Relaxed surfaces of Ba4VN4 (P-1)

Miller indices refer to the conventional cell with roughly a = 6.8 Å, b = 7.3 Å, c = 10.0 Å, alpha = 69.1°, beta = 75.3°, gamma = 69.3°. A slab's termination, or an adsorbate's site, needn't be the most stable one. Unless it was free, the lattice is the bulk crystal's, which may come from another functional.

A (011) slab (16 Ba, 16 N and 4 V atoms), relaxed in r2SCAN with the first 12 atoms held:
36
Lattice="6.6665 0 0 0.011 9.9658 0 0 0 27.5322" pbc="T T F"
N 4.869 3.552 11.427
N 2.548 6.771 11.523
Ba 6.64 5.661 11.961
Ba 5.168 0.678 12.611
N 4.951 7.858 12.844
Ba 3.487 5.133 13.45
Ba 2.268 8.312 14.082
N 0.803 5.587 14.688
Ba 0.575 2.801 14.921
Ba 5.781 7.784 15.571
N 3.206 6.674 16.009
N 0.886 9.893 16.105
Ba 0.006 3.828 7.285
N 4.885 2.753 8.638
Ba 4.803 9.948 8.65
Ba 3.557 5.22 9.412
N 0.641 3.877 9.683
N 5.048 7.314 9.963
V 5.889 2.82 10.125
Ba 0.948 8.541 10.178
N 6.485 1.105 10.484
Ba 2.437 2.089 10.551
N 3.406 9.552 10.912
V 4.019 7.868 11.295
V 1.735 5.577 16.237
N 2.348 3.893 16.62
Ba 3.306 1.39 16.981
N 5.925 2.375 17.048
V 6.521 0.659 17.407
Ba 4.807 4.904 17.355
N 0.706 6.131 17.569
N 5.113 9.568 17.849
Ba 2.197 8.225 18.12
N 0.859 0.726 18.894
Ba 0.952 3.497 18.882
Ba 5.749 9.617 20.247

A (110) slab (24 Ba, 24 N and 6 V atoms), relaxed in r2SCAN with the first 18 atoms held:
54
Lattice="7.9335 0 0 1.047 9.8077 0 0 0 30.2791" pbc="T T F"
N 6.298 4.861 13.179
Ba 0.688 3.114 13.273
Ba 8.648 8.89 13.404
Ba 3.987 0.149 13.562
N 6.429 7.667 14.077
N 3.314 2.746 14.219
N 0.924 5.914 14.325
V 7.054 5.973 14.41
Ba 3.765 5.364 14.685
Ba 5.978 2.861 15.594
V 2.689 2.252 15.869
N 0.885 2.311 15.954
N 6.429 5.479 16.06
N 3.314 0.558 16.202
Ba 5.756 8.076 16.717
Ba 2.142 9.142 16.875
Ba 1.122 5.111 17.006
N 3.445 3.364 17.101
Ba 3.801 5.771 7.356
Ba 4.159 1.131 8.1
Ba 7.406 3.204 8.178
Ba 8.388 8.055 8.345
N 1.828 2.312 8.484
N 1.685 5.332 8.751
N 4.287 3.852 8.908
N 6.683 0.778 9.071
V 2.489 3.765 9.294
Ba 1.4 0.872 10.494
N 4.304 0.238 10.722
V 6.092 0.217 10.687
N 7.794 8.285 10.842
N 2.154 3.495 11.033
Ba 1.177 5.946 11.406
Ba 5.553 7.118 11.492
Ba 4.784 3.117 11.657
N 6.762 1.129 12.126
N 2.981 7.096 18.153
Ba 4.959 5.108 18.623
Ba 4.19 1.107 18.787
Ba 0.632 2.279 18.873
N 7.589 4.731 19.246
N 2.996 9.748 19.437
V 3.651 8.008 19.592
N 5.439 7.988 19.557
Ba 8.343 7.353 19.785
V 7.254 4.46 20.985
N 3.06 7.447 21.208
N 5.456 4.373 21.371
N 8.058 2.893 21.528
N 7.915 5.913 21.796
Ba 1.355 0.17 21.934
Ba 2.337 5.021 22.101
Ba 5.584 7.094 22.179
Ba 5.942 2.454 22.923

A (111) slab (16 Ba, 16 N and 4 V atoms), relaxed in r2SCAN with the first 18 atoms held:
36
Lattice="7.9335 0 0 -3.3721 9.378 0 0 0 28.3901" pbc="T T F"
Ba 0.393 8.125 11.764
N -2.448 8.783 11.776
V 3.682 8.784 11.879
N 6.429 0.993 12.557
N 0.073 5.113 12.634
Ba 0.715 2.383 12.69
N 3.057 7.446 12.965
Ba 5.034 3.175 13.42
Ba -2.251 6.61 13.54
Ba 1.735 5.788 14.85
Ba 2.384 9.224 14.97
N 4.361 4.952 15.425
Ba 2.142 0.638 15.7
N 4.361 2.028 15.833
N -0.588 7.286 15.756
V 3.736 3.615 16.511
N 1.932 3.616 16.614
Ba -0.909 4.273 16.626
Ba 0.524 4.486 8.219
Ba -2.496 7.508 9.458
N -0.174 6.209 9.915
Ba 5.782 1.759 9.988
N -0.212 3.376 10.283
N 2.988 8.425 10.288
V -0.79 4.93 11.053
Ba 2.671 5.697 11.056
N 5.348 5.053 11.251
N 2.07 7.345 17.139
Ba 4.747 6.701 17.335
V 0.274 7.468 17.338
N 4.43 3.973 18.103
N -0.304 9.023 18.107
Ba 5.008 1.261 18.402
N -0.341 6.19 18.475
Ba 1.98 4.891 18.932
Ba -1.039 7.913 20.171

A (100) slab (16 Ba, 16 N and 4 V atoms), relaxed in r2SCAN with the first 18 atoms held:
36
Lattice="7.1847 0 0 -3.7337 9.24 0 0 0 29.4106" pbc="T T F"
N -1.358 8.222 11.983
Ba -1.405 5.105 12.143
N -0.484 2.472 12.438
Ba 4.095 1.34 12.684
V 1.204 3.107 12.706
N 1.06 4.888 13.128
Ba -3.213 9.177 14.021
Ba 0.479 7.377 14.087
N 1.891 2.255 14.175
N 5.024 0.515 15.235
Ba 2.703 4.633 15.324
Ba -0.791 2.833 15.39
N 2.121 7.123 16.283
Ba 2.82 1.431 16.727
V 1.977 8.903 16.705
N 0.214 0.299 16.972
Ba -2.599 6.906 17.268
N 4.539 3.788 17.428
Ba -0.866 6.897 7.829
Ba 3.505 2.128 9.072
N -0.81 9.002 9.221
N -0.208 6.311 10.111
Ba 0.482 0.479 10.567
V -0.181 8.04 10.682
Ba 2.167 5.75 10.792
N 2.277 2.834 11.244
N 1.486 8.367 11.354
N 1.695 3.644 18.057
N 0.904 9.177 18.166
Ba 1.014 6.26 18.618
V 3.363 3.97 18.729
Ba -0.751 2.291 18.844
N 3.389 5.7 19.3
N 3.991 3.009 20.19
Ba 3.41 0.642 20.338
Ba 4.047 5.114 21.582
